Relaxed crystal structures

Hg8Cd7MoTe8S8 (P1), relaxed in r2SCAN+rVV10:
{"group": "P1", "cell": {"a": 9.634, "b": 9.806, "c": 11.601, "alpha": 114.81, "beta": 76.15, "gamma": 106.72}, "sites": [["Hg", "1a", 0.6246, 0.6255, 0.8753], ["Hg", "1a", 0.1455, 0.1167, 0.3657], ["Hg", "1a", 0.7555, 0.7513, 0.2466], ["Hg", "1a", 0.2631, 0.2431, 0.7464], ["Hg", "1a", 0.8826, 0.8715, 0.6231], ["Hg", "1a", 0.3918, 0.36, 0.1205], ["Hg", "1a", 0.9981, -0.0076, -0.0049], ["Hg", "1a", 0.513, 0.4954, 0.4969], ["Mo", "1a", 0.6164, 0.0302, 0.1751], ["Cd", "1a", 0.0932, 0.5212, 0.6631], ["Cd", "1a", 0.7222, 0.1501, 0.538], ["Cd", "1a", 0.224, 0.6504, 0.0405], ["Cd", "1a", 0.8463, 0.2778, 0.908], ["Cd", "1a", 0.3366, 0.7671, 0.4165], ["Cd", "1a", 0.9683, 0.4001, 0.2878], ["Cd", "1a", 0.466, 0.8972, 0.7947], ["Te", "1a", 0.4352, 0.2312, 0.2803], ["Te", "1a", 0.9099, 0.7378, 0.7818], ["Te", "1a", 0.5428, 0.369, 0.66], ["Te", "1a", 0.039, 0.8675, 0.1567], ["Te", "1a", 0.6661, 0.4957, 0.0328], ["Te", "1a", 0.1641, 0.9919, 0.5343], ["Te", "1a", 0.7909, 0.6214, 0.4062], ["Te", "1a", 0.2832, 0.1139, 0.911], ["S", "1a", 0.4709, 0.8261, 0.9869], ["S", "1a", 0.9731, 0.3064, 0.4669], ["S", "1a", 0.5818, 0.9375, 0.351], ["S", "1a", 0.097, 0.4367, 0.8464], ["S", "1a", 0.7133, 0.0601, 0.7225], ["S", "1a", 0.2216, 0.5527, 0.22], ["S", "1a", 0.8356, 0.1901, 0.0949], ["S", "1a", 0.3419, 0.682, 0.5991]]}

Hg7Cd8RuTe8S8 (P1), relaxed in r2SCAN+rVV10:
{"group": "P1", "cell": {"a": 9.594, "b": 9.785, "c": 11.438, "alpha": 113.79, "beta": 76.23, "gamma": 107.67}, "sites": [["Ru", "1a", 0.5899, 0.618, 0.8612], ["Hg", "1a", 0.1246, 0.1192, 0.3706], ["Hg", "1a", 0.7422, 0.729, 0.2248], ["Hg", "1a", 0.2645, 0.2612, 0.7557], ["Hg", "1a", 0.8786, 0.8668, 0.6222], ["Hg", "1a", 0.374, 0.3714, 0.1207], ["Hg", "1a", 0.9737, -0.014, -0.0135], ["Hg", "1a", 0.4986, 0.5099, 0.5183], ["Cd", "1a", 0.586, 0.0448, 0.1789], ["Cd", "1a", 0.0739, 0.5333, 0.6759], ["Cd", "1a", 0.7186, 0.1403, 0.5361], ["Cd", "1a", 0.2169, 0.6648, 0.0485], ["Cd", "1a", 0.8322, 0.2905, 0.9166], ["Cd", "1a", 0.3356, 0.7812, 0.4223], ["Cd", "1a", 0.9595, 0.4091, 0.2956], ["Cd", "1a", 0.4623, 0.9097, 0.802], ["Te", "1a", 0.4107, 0.2614, 0.296], ["Te", "1a", 0.8583, 0.7203, 0.7929], ["Te", "1a", 0.5541, 0.3719, 0.6661], ["Te", "1a", 0.0311, 0.8729, 0.1564], ["Te", "1a", 0.6431, 0.5027, 0.0025], ["Te", "1a", 0.1622, 1.003, 0.5437], ["Te", "1a", 0.778, 0.6228, 0.4042], ["Te", "1a", 0.2692, 0.1111, 0.9149], ["S", "1a", 0.4771, 0.8201, 0.9841], ["S", "1a", 0.9639, 0.3154, 0.4759], ["S", "1a", 0.5884, 0.9338, 0.3476], ["S", "1a", 0.0924, 0.4449, 0.8552], ["S", "1a", 0.714, 0.0618, 0.7267], ["S", "1a", 0.213, 0.5678, 0.229], ["S", "1a", 0.8347, 0.1996, 0.1003], ["S", "1a", 0.3295, 0.6944, 0.6113]]}

Hg8Cd7NbTe8S8 (P1), relaxed in r2SCAN+rVV10:
{"group": "P1", "cell": {"a": 9.802, "b": 9.807, "c": 11.607, "alpha": 115.01, "beta": 75.3, "gamma": 107.4}, "sites": [["Hg", "1a", 0.6246, 0.6255, 0.8753], ["Hg", "1a", 0.1261, 0.1236, 0.3758], ["Hg", "1a", 0.7523, 0.7556, 0.2502], ["Hg", "1a", 0.2482, 0.2501, 0.7512], ["Hg", "1a", 0.8741, 0.8756, 0.6256], ["Hg", "1a", 0.378, 0.3717, 0.125], ["Hg", "1a", 0.9961, -0.0004, -0.0015], ["Hg", "1a", 0.5022, 0.4985, 0.4991], ["Nb", "1a", 0.5897, 0.0304, 0.1699], ["Cd", "1a", 0.0904, 0.5328, 0.6724], ["Cd", "1a", 0.7164, 0.1635, 0.5477], ["Cd", "1a", 0.2112, 0.656, 0.0501], ["Cd", "1a", 0.836, 0.2837, 0.9194], ["Cd", "1a", 0.3365, 0.7812, 0.4215], ["Cd", "1a", 0.9622, 0.4101, 0.2987], ["Cd", "1a", 0.4618, 0.9091, 0.7957], ["Te", "1a", 0.4149, 0.2367, 0.2829], ["Te", "1a", 0.9054, 0.7462, 0.7858], ["Te", "1a", 0.5293, 0.3734, 0.6638], ["Te", "1a", 0.0334, 0.875, 0.161], ["Te", "1a", 0.6562, 0.5002, 0.0391], ["Te", "1a", 0.1565, 0.9972, 0.5381], ["Te", "1a", 0.7805, 0.6252, 0.4106], ["Te", "1a", 0.2778, 0.1222, 0.9139], ["S", "1a", 0.4675, 0.8301, 0.9902], ["S", "1a", 0.9655, 0.3193, 0.478], ["S", "1a", 0.5868, 0.9511, 0.345], ["S", "1a", 0.0866, 0.4445, 0.8568], ["S", "1a", 0.7103, 0.0686, 0.7281], ["S", "1a", 0.213, 0.5643, 0.2295], ["S", "1a", 0.8215, 0.1857, 0.1081], ["S", "1a", 0.3391, 0.692, 0.6029]]}

Hg8Cd7ReTe8S8 (P1), relaxed in r2SCAN:
{"group": "P1", "cell": {"a": 9.829, "b": 9.836, "c": 11.634, "alpha": 114.91, "beta": 75.38, "gamma": 107.54}, "sites": [["Hg", "1a", 0.6246, 0.6255, 0.8753], ["Hg", "1a", 0.1318, 0.1009, 0.3619], ["Hg", "1a", 0.7499, 0.7503, 0.2461], ["Hg", "1a", 0.2605, 0.2368, 0.7427], ["Hg", "1a", 0.8795, 0.8553, 0.6195], ["Hg", "1a", 0.3899, 0.3544, 0.1137], ["Hg", "1a", 0.9904, -0.0057, -0.0054], ["Hg", "1a", 0.5091, 0.4799, 0.489], ["Re", "1a", 0.587, 0.0243, 0.1679], ["Cd", "1a", 0.0989, 0.5191, 0.6657], ["Cd", "1a", 0.7227, 0.1521, 0.5385], ["Cd", "1a", 0.2148, 0.6438, 0.0475], ["Cd", "1a", 0.8391, 0.2693, 0.9104], ["Cd", "1a", 0.337, 0.7669, 0.4135], ["Cd", "1a", 0.9637, 0.396, 0.2942], ["Cd", "1a", 0.4674, 0.8998, 0.7892], ["Te", "1a", 0.4231, 0.2174, 0.2731], ["Te", "1a", 0.9118, 0.7301, 0.7808], ["Te", "1a", 0.5402, 0.366, 0.6603], ["Te", "1a", 0.035, 0.8575, 0.1486], ["Te", "1a", 0.665, 0.4892, 0.0304], ["Te", "1a", 0.1613, 0.9842, 0.5319], ["Te", "1a", 0.7859, 0.6134, 0.4001], ["Te", "1a", 0.2774, 0.1054, 0.9078], ["S", "1a", 0.4792, 0.8357, 0.9991], ["S", "1a", 0.9756, 0.3031, 0.4694], ["S", "1a", 0.5894, 0.9458, 0.3259], ["S", "1a", 0.0955, 0.4289, 0.8501], ["S", "1a", 0.718, 0.0521, 0.7171], ["S", "1a", 0.2191, 0.5441, 0.221], ["S", "1a", 0.8044, 0.1624, 0.1079], ["S", "1a", 0.3485, 0.6774, 0.5938]]}

Hg8Cd7TcTe8S8 (P1), relaxed in r2SCAN:
{"group": "P1", "cell": {"a": 9.845, "b": 9.845, "c": 11.641, "alpha": 114.98, "beta": 75.32, "gamma": 107.51}, "sites": [["Hg", "1a", 0.6246, 0.6255, 0.8753], ["Hg", "1a", 0.1321, 0.1305, 0.3751], ["Hg", "1a", 0.7524, 0.7527, 0.2509], ["Hg", "1a", 0.2515, 0.2507, 0.7517], ["Hg", "1a", 0.8762, 0.876, 0.6252], ["Hg", "1a", 0.3772, 0.3746, 0.1302], ["Hg", "1a", 1.0011, 0.0015, 0.0011], ["Hg", "1a", 0.4979, 0.4966, 0.4965], ["Tc", "1a", 0.5979, 0.0236, 0.1668], ["Cd", "1a", 0.0877, 0.5355, 0.6736], ["Cd", "1a", 0.714, 0.1605, 0.5478], ["Cd", "1a", 0.2131, 0.6597, 0.0485], ["Cd", "1a", 0.8375, 0.2855, 0.9234], ["Cd", "1a", 0.3381, 0.7857, 0.423], ["Cd", "1a", 0.9628, 0.4107, 0.2981], ["Cd", "1a", 0.4627, 0.9093, 0.7976], ["Te", "1a", 0.4172, 0.2372, 0.2819], ["Te", "1a", 0.906, 0.7496, 0.7886], ["Te", "1a", 0.5315, 0.3742, 0.662], ["Te", "1a", 0.0332, 0.8759, 0.1643], ["Te", "1a", 0.6561, 0.5, 0.0388], ["Te", "1a", 0.1569, 0.9999, 0.5381], ["Te", "1a", 0.7801, 0.6238, 0.4132], ["Te", "1a", 0.2822, 0.1249, 0.9148], ["S", "1a", 0.464, 0.8223, 0.9826], ["S", "1a", 0.9648, 0.3191, 0.4791], ["S", "1a", 0.5881, 0.9462, 0.3529], ["S", "1a", 0.0883, 0.4439, 0.855], ["S", "1a", 0.7129, 0.069, 0.7298], ["S", "1a", 0.2142, 0.5679, 0.2299], ["S", "1a", 0.8346, 0.1927, 0.106], ["S", "1a", 0.3382, 0.6926, 0.6038]]}

Hg7Cd8OsTe8S8 (P1), relaxed in r2SCAN+rVV10:
{"group": "P1", "cell": {"a": 9.726, "b": 9.728, "c": 11.477, "alpha": 114.86, "beta": 75.31, "gamma": 107.59}, "sites": [["Os", "1a", 0.5955, 0.6602, 0.8942], ["Hg", "1a", 0.121, 0.1237, 0.374], ["Hg", "1a", 0.7482, 0.7498, 0.2425], ["Hg", "1a", 0.2628, 0.2585, 0.7542], ["Hg", "1a", 0.8774, 0.8691, 0.6244], ["Hg", "1a", 0.3909, 0.3745, 0.1227], ["Hg", "1a", 0.9909, -0.0098, -0.0128], ["Hg", "1a", 0.4992, 0.5008, 0.513], ["Cd", "1a", 0.5981, 0.0403, 0.1786], ["Cd", "1a", 0.0759, 0.5378, 0.6786], ["Cd", "1a", 0.7107, 0.17, 0.555], ["Cd", "1a", 0.2083, 0.6483, 0.0489], ["Cd", "1a", 0.8297, 0.2919, 0.9212], ["Cd", "1a", 0.3369, 0.7837, 0.422], ["Cd", "1a", 0.9637, 0.4096, 0.2955], ["Cd", "1a", 0.4649, 0.9051, 0.7885], ["Te", "1a", 0.4098, 0.2514, 0.2939], ["Te", "1a", 0.8629, 0.7275, 0.7959], ["Te", "1a", 0.5467, 0.4094, 0.6947], ["Te", "1a", 0.0336, 0.8726, 0.1578], ["Te", "1a", 0.6527, 0.5183, 0.0141], ["Te", "1a", 0.1592, 1.0036, 0.5429], ["Te", "1a", 0.7778, 0.6217, 0.4062], ["Te", "1a", 0.2784, 0.1169, 0.9145], ["S", "1a", 0.4529, 0.833, 0.9893], ["S", "1a", 0.9615, 0.3205, 0.4786], ["S", "1a", 0.5876, 0.9491, 0.3611], ["S", "1a", 0.0866, 0.4414, 0.8539], ["S", "1a", 0.7132, 0.0665, 0.7278], ["S", "1a", 0.2165, 0.564, 0.2298], ["S", "1a", 0.8389, 0.1981, 0.1004], ["S", "1a", 0.3292, 0.6903, 0.6051]]}

Hg8Cd7TaTe8S8 (P1), relaxed in r2SCAN+rVV10:
{"group": "P1", "cell": {"a": 9.809, "b": 9.816, "c": 11.605, "alpha": 114.98, "beta": 75.36, "gamma": 107.5}, "sites": [["Hg", "1a", 0.6246, 0.6255, 0.8753], ["Hg", "1a", 0.124, 0.1229, 0.3757], ["Hg", "1a", 0.7524, 0.7543, 0.2474], ["Hg", "1a", 0.2478, 0.2493, 0.7514], ["Hg", "1a", 0.8742, 0.8744, 0.6235], ["Hg", "1a", 0.3762, 0.3712, 0.1245], ["Hg", "1a", 0.9935, -0.0028, -0.0029], ["Hg", "1a", 0.5009, 0.499, 0.4998], ["Ta", "1a", 0.5853, 0.0327, 0.1712], ["Cd", "1a", 0.0902, 0.5321, 0.6721], ["Cd", "1a", 0.715, 0.1635, 0.5466], ["Cd", "1a", 0.21, 0.6554, 0.0504], ["Cd", "1a", 0.8345, 0.2819, 0.9177], ["Cd", "1a", 0.3344, 0.7797, 0.4201], ["Cd", "1a", 0.959, 0.4091, 0.2992], ["Cd", "1a", 0.4615, 0.91, 0.7949], ["Te", "1a", 0.4136, 0.2363, 0.2828], ["Te", "1a", 0.9048, 0.7443, 0.7835], ["Te", "1a", 0.5283, 0.3729, 0.6635], ["Te", "1a", 0.0337, 0.8744, 0.1598], ["Te", "1a", 0.6549, 0.4975, 0.0378], ["Te", "1a", 0.1566, 0.9969, 0.5375], ["Te", "1a", 0.7787, 0.6243, 0.4091], ["Te", "1a", 0.2759, 0.1207, 0.9138], ["S", "1a", 0.4698, 0.8334, 0.9934], ["S", "1a", 0.9644, 0.3186, 0.4776], ["S", "1a", 0.5861, 0.9505, 0.3393], ["S", "1a", 0.0861, 0.4433, 0.8565], ["S", "1a", 0.7102, 0.0667, 0.7257], ["S", "1a", 0.2105, 0.5621, 0.2288], ["S", "1a", 0.8148, 0.1801, 0.1084], ["S", "1a", 0.3383, 0.6922, 0.6023]]}

Hg7Cd8PtTe8S8 (P1), relaxed in r2SCAN+rVV10:
{"group": "P1", "cell": {"a": 9.705, "b": 9.782, "c": 11.465, "alpha": 114.5, "beta": 75.79, "gamma": 107.91}, "sites": [["Pt", "1a", 0.5948, 0.637, 0.8772], ["Hg", "1a", 0.1214, 0.1207, 0.3699], ["Hg", "1a", 0.7405, 0.7376, 0.2361], ["Hg", "1a", 0.2577, 0.2599, 0.7543], ["Hg", "1a", 0.8801, 0.8705, 0.623], ["Hg", "1a", 0.3773, 0.3713, 0.1234], ["Hg", "1a", 0.9843, -0.0114, -0.0114], ["Hg", "1a", 0.4994, 0.507, 0.5145], ["Cd", "1a", 0.5881, 0.0409, 0.1778], ["Cd", "1a", 0.0787, 0.5362, 0.6755], ["Cd", "1a", 0.714, 0.1545, 0.5459], ["Cd", "1a", 0.2132, 0.6599, 0.0488], ["Cd", "1a", 0.8319, 0.2888, 0.9209], ["Cd", "1a", 0.3357, 0.7823, 0.4227], ["Cd", "1a", 0.9611, 0.4087, 0.2958], ["Cd", "1a", 0.463, 0.9097, 0.7989], ["Te", "1a", 0.4086, 0.2556, 0.2954], ["Te", "1a", 0.8711, 0.7261, 0.7897], ["Te", "1a", 0.5457, 0.3844, 0.6761], ["Te", "1a", 0.0272, 0.8696, 0.1574], ["Te", "1a", 0.6472, 0.5022, 0.013], ["Te", "1a", 0.1613, 1.003, 0.5402], ["Te", "1a", 0.7785, 0.6216, 0.4064], ["Te", "1a", 0.273, 0.1157, 0.9128], ["S", "1a", 0.4616, 0.8268, 0.9864], ["S", "1a", 0.9625, 0.3168, 0.4773], ["S", "1a", 0.5872, 0.9408, 0.354], ["S", "1a", 0.088, 0.4442, 0.8548], ["S", "1a", 0.7141, 0.0631, 0.7273], ["S", "1a", 0.2137, 0.566, 0.2288], ["S", "1a", 0.836, 0.1951, 0.1011], ["S", "1a", 0.3322, 0.6936, 0.6083]]}

Hg7Cd8PtTe8S8 (P1), no spin, relaxed in r2SCAN+rVV10:
{"group": "P1", "cell": {"a": 9.521, "b": 9.846, "c": 11.481, "alpha": 114.48, "beta": 77.27, "gamma": 107.06}, "sites": [["Pt", "1a", 0.5885, 0.6234, 0.87], ["Hg", "1a", 0.1164, 0.1137, 0.3639], ["Hg", "1a", 0.7407, 0.728, 0.2273], ["Hg", "1a", 0.257, 0.2614, 0.7627], ["Hg", "1a", 0.8963, 0.8752, 0.6186], ["Hg", "1a", 0.3694, 0.3632, 0.1344], ["Hg", "1a", 0.977, -0.0169, -0.0178], ["Hg", "1a", 0.5057, 0.5122, 0.5229], ["Cd", "1a", 0.5923, 0.0445, 0.1817], ["Cd", "1a", 0.0774, 0.5382, 0.6766], ["Cd", "1a", 0.7222, 0.1454, 0.5424], ["Cd", "1a", 0.2226, 0.6602, 0.0492], ["Cd", "1a", 0.8293, 0.2913, 0.9209], ["Cd", "1a", 0.3399, 0.7806, 0.4241], ["Cd", "1a", 0.9595, 0.4095, 0.2968], ["Cd", "1a", 0.4686, 0.91, 0.8026], ["Te", "1a", 0.4086, 0.2542, 0.3057], ["Te", "1a", 0.8628, 0.7238, 0.7818], ["Te", "1a", 0.5484, 0.3734, 0.675], ["Te", "1a", 0.0262, 0.8638, 0.1507], ["Te", "1a", 0.6282, 0.4915, 0.013], ["Te", "1a", 0.1725, 0.0093, 0.538], ["Te", "1a", 0.7779, 0.6238, 0.4063], ["Te", "1a", 0.2704, 0.1112, 0.9162], ["S", "1a", 0.4711, 0.8258, -0.0113], ["S", "1a", 0.963, 0.3157, 0.4764], ["S", "1a", 0.5908, 0.9364, 0.3521], ["S", "1a", 0.0868, 0.4462, 0.8565], ["S", "1a", 0.7175, 0.0605, 0.7268], ["S", "1a", 0.2125, 0.566, 0.2312], ["S", "1a", 0.836, 0.1962, 0.1002], ["S", "1a", 0.3327, 0.6942, 0.6117]]}

Hg8Cd7WTe8S8 (P1), relaxed in r2SCAN+rVV10:
{"group": "P1", "cell": {"a": 9.875, "b": 10.046, "c": 11.443, "alpha": 118.13, "beta": 74.59, "gamma": 105.3}, "sites": [["Hg", "1a", 0.6246, 0.6255, 0.8753], ["Hg", "1a", 0.1426, 0.1, 0.3058], ["Hg", "1a", 0.5188, 0.7555, 0.3698], ["Hg", "1a", 0.1692, 0.1987, 0.781], ["Hg", "1a", 0.8526, 0.8823, 0.5848], ["Hg", "1a", 0.3619, 0.3902, 0.0923], ["Hg", "1a", 0.9278, -0.0633, 0.0223], ["Hg", "1a", 0.4859, 0.5119, 0.5487], ["W", "1a", 0.5856, 0.0834, 0.1772], ["Cd", "1a", 0.0399, 0.5221, 0.712], ["Cd", "1a", 0.6849, 0.2097, 0.5843], ["Cd", "1a", 0.0444, 0.6062, 0.1262], ["Cd", "1a", 0.769, 0.2788, 0.9304], ["Cd", "1a", 0.2387, 0.7391, 0.4817], ["Cd", "1a", 0.9139, 0.3921, 0.3494], ["Cd", "1a", 0.4285, 0.9249, 0.8168], ["Te", "1a", 0.407, 0.2702, 0.2822], ["Te", "1a", 0.8794, 0.7482, 0.7652], ["Te", "1a", 0.4549, 0.3689, 0.71], ["Te", "1a", -0.0813, 0.8619, 0.226], ["Te", "1a", 0.6313, 0.5402, 0.0737], ["Te", "1a", 0.1357, 0.9939, 0.5236], ["Te", "1a", 0.7354, 0.5983, 0.4058], ["Te", "1a", 0.212, 0.1064, 0.9567], ["S", "1a", 0.4939, 0.8813, 1.003], ["S", "1a", 0.9413, 0.2977, 0.507], ["S", "1a", 0.6045, 1.0392, 0.3404], ["S", "1a", 0.0233, 0.4193, 0.8838], ["S", "1a", 0.6661, 0.0614, 0.7268], ["S", "1a", 0.1464, 0.53, 0.2604], ["S", "1a", 0.8074, 0.191, 0.106], ["S", "1a", 0.2839, 0.675, 0.6579]]}

Hg8Cd7WTe8S8 (P1), relaxed in r2SCAN+rVV10:
{"group": "P1", "cell": {"a": 9.753, "b": 10.089, "c": 11.468, "alpha": 117.56, "beta": 74.45, "gamma": 105.68}, "sites": [["Hg", "1a", 0.6246, 0.6255, 0.8753], ["Hg", "1a", 0.1619, 0.061, 0.2954], ["Hg", "1a", 0.5503, 0.7143, 0.3263], ["Hg", "1a", 0.2164, 0.1913, 0.7442], ["Hg", "1a", 0.8769, 0.8473, 0.5653], ["Hg", "1a", 0.3816, 0.3648, 0.0799], ["Hg", "1a", 0.9778, -0.0926, -0.0171], ["Hg", "1a", 0.5068, 0.4761, 0.5153], ["W", "1a", 0.5988, 0.0516, 0.1494], ["Cd", "1a", 0.0584, 0.4912, 0.6777], ["Cd", "1a", 0.7084, 0.1656, 0.5462], ["Cd", "1a", 0.0806, 0.5837, 0.0873], ["Cd", "1a", 0.7957, 0.2434, 0.8967], ["Cd", "1a", 0.2728, 0.709, 0.4478], ["Cd", "1a", 0.9323, 0.3544, 0.3085], ["Cd", "1a", 0.4496, 0.8904, 0.7899], ["Te", "1a", 0.415, 0.245, 0.264], ["Te", "1a", 0.8918, 0.715, 0.7433], ["Te", "1a", 0.496, 0.3503, 0.6845], ["Te", "1a", -0.0544, 0.8325, 0.1906], ["Te", "1a", 0.6586, 0.5027, 0.0389], ["Te", "1a", 0.1618, 0.9627, 0.5014], ["Te", "1a", 0.7614, 0.5727, 0.3784], ["Te", "1a", 0.2431, 0.0845, 0.9182], ["S", "1a", 0.4771, 0.845, 0.9918], ["S", "1a", 0.9673, 0.2674, 0.4705], ["S", "1a", 0.6175, 1.0024, 0.3122], ["S", "1a", 0.0499, 0.3921, 0.8507], ["S", "1a", 0.6893, 0.0269, 0.6973], ["S", "1a", 0.1681, 0.5057, 0.2297], ["S", "1a", 0.8256, 0.1554, 0.0743], ["S", "1a", 0.3081, 0.6453, 0.6286]]}

Hg7Cd8AuTe8S8 (P1), relaxed in r2SCAN+rVV10:
{"group": "P1", "cell": {"a": 9.721, "b": 9.779, "c": 11.498, "alpha": 115.01, "beta": 75.86, "gamma": 107.94}, "sites": [["Au", "1a", 0.5665, 0.6479, 0.9478], ["Hg", "1a", 0.1087, 0.1182, 0.3858], ["Hg", "1a", 0.7496, 0.7546, 0.2481], ["Hg", "1a", 0.2659, 0.2623, 0.7452], ["Hg", "1a", 0.873, 0.8612, 0.6421], ["Hg", "1a", 0.3718, 0.3617, 0.1419], ["Hg", "1a", 0.9973, -0.013, -0.0128], ["Hg", "1a", 0.5061, 0.5079, 0.5185], ["Cd", "1a", 0.5906, 0.0385, 0.172], ["Cd", "1a", 0.0824, 0.547, 0.6774], ["Cd", "1a", 0.7072, 0.1666, 0.5512], ["Cd", "1a", 0.2174, 0.6524, 0.0467], ["Cd", "1a", 0.8424, 0.282, 0.9168], ["Cd", "1a", 0.3374, 0.7837, 0.42], ["Cd", "1a", 0.9608, 0.4076, 0.296], ["Cd", "1a", 0.4632, 0.9174, 0.791], ["Te", "1a", 0.4013, 0.2451, 0.31], ["Te", "1a", 0.8659, 0.7189, 0.8031], ["Te", "1a", 0.5504, 0.4039, 0.6918], ["Te", "1a", 0.0337, 0.871, 0.1605], ["Te", "1a", 0.6494, 0.4885, 0.0401], ["Te", "1a", 0.1514, 0.9942, 0.5474], ["Te", "1a", 0.7823, 0.6252, 0.4113], ["Te", "1a", 0.2779, 0.1274, 0.9139], ["S", "1a", 0.4487, 0.8404, 0.9834], ["S", "1a", 0.9606, 0.3211, 0.4803], ["S", "1a", 0.5868, 0.9464, 0.3552], ["S", "1a", 0.0903, 0.4437, 0.8512], ["S", "1a", 0.7176, 0.0647, 0.7237], ["S", "1a", 0.214, 0.5624, 0.2288], ["S", "1a", 0.8402, 0.1908, 0.0996], ["S", "1a", 0.3361, 0.6938, 0.6029]]}

Hg8Cd7MoTe8S8 (P1), relaxed in r2SCAN+rVV10:
{"group": "P1", "cell": {"a": 9.734, "b": 10.087, "c": 11.464, "alpha": 117.55, "beta": 74.47, "gamma": 105.67}, "sites": [["Hg", "1a", 0.6246, 0.6255, 0.8753], ["Hg", "1a", 0.1642, 0.0606, 0.2944], ["Hg", "1a", 0.5529, 0.7143, 0.3263], ["Hg", "1a", 0.218, 0.1926, 0.7431], ["Hg", "1a", 0.8774, 0.8485, 0.5662], ["Hg", "1a", 0.3826, 0.3639, 0.0785], ["Hg", "1a", 0.9765, -0.0881, -0.0159], ["Hg", "1a", 0.5084, 0.4771, 0.5156], ["Mo", "1a", 0.5968, 0.047, 0.1476], ["Cd", "1a", 0.0581, 0.4908, 0.676], ["Cd", "1a", 0.7098, 0.163, 0.5432], ["Cd", "1a", 0.0837, 0.5859, 0.085], ["Cd", "1a", 0.7969, 0.2434, 0.8971], ["Cd", "1a", 0.2738, 0.7086, 0.4456], ["Cd", "1a", 0.9334, 0.353, 0.3047], ["Cd", "1a", 0.4499, 0.8886, 0.7892], ["Te", "1a", 0.4162, 0.246, 0.2638], ["Te", "1a", 0.892, 0.716, 0.744], ["Te", "1a", 0.4984, 0.3497, 0.6831], ["Te", "1a", -0.0534, 0.8338, 0.1897], ["Te", "1a", 0.6597, 0.5033, 0.0386], ["Te", "1a", 0.1627, 0.9629, 0.5009], ["Te", "1a", 0.763, 0.5737, 0.3786], ["Te", "1a", 0.244, 0.0843, 0.9165], ["S", "1a", 0.4725, 0.8395, 0.9893], ["S", "1a", 0.9682, 0.2671, 0.468], ["S", "1a", 0.612, 1, 0.3128], ["S", "1a", 0.0509, 0.3927, 0.8493], ["S", "1a", 0.6894, 0.0275, 0.6974], ["S", "1a", 0.1694, 0.5062, 0.2276], ["S", "1a", 0.8252, 0.1565, 0.0747], ["S", "1a", 0.3083, 0.6446, 0.6266]]}
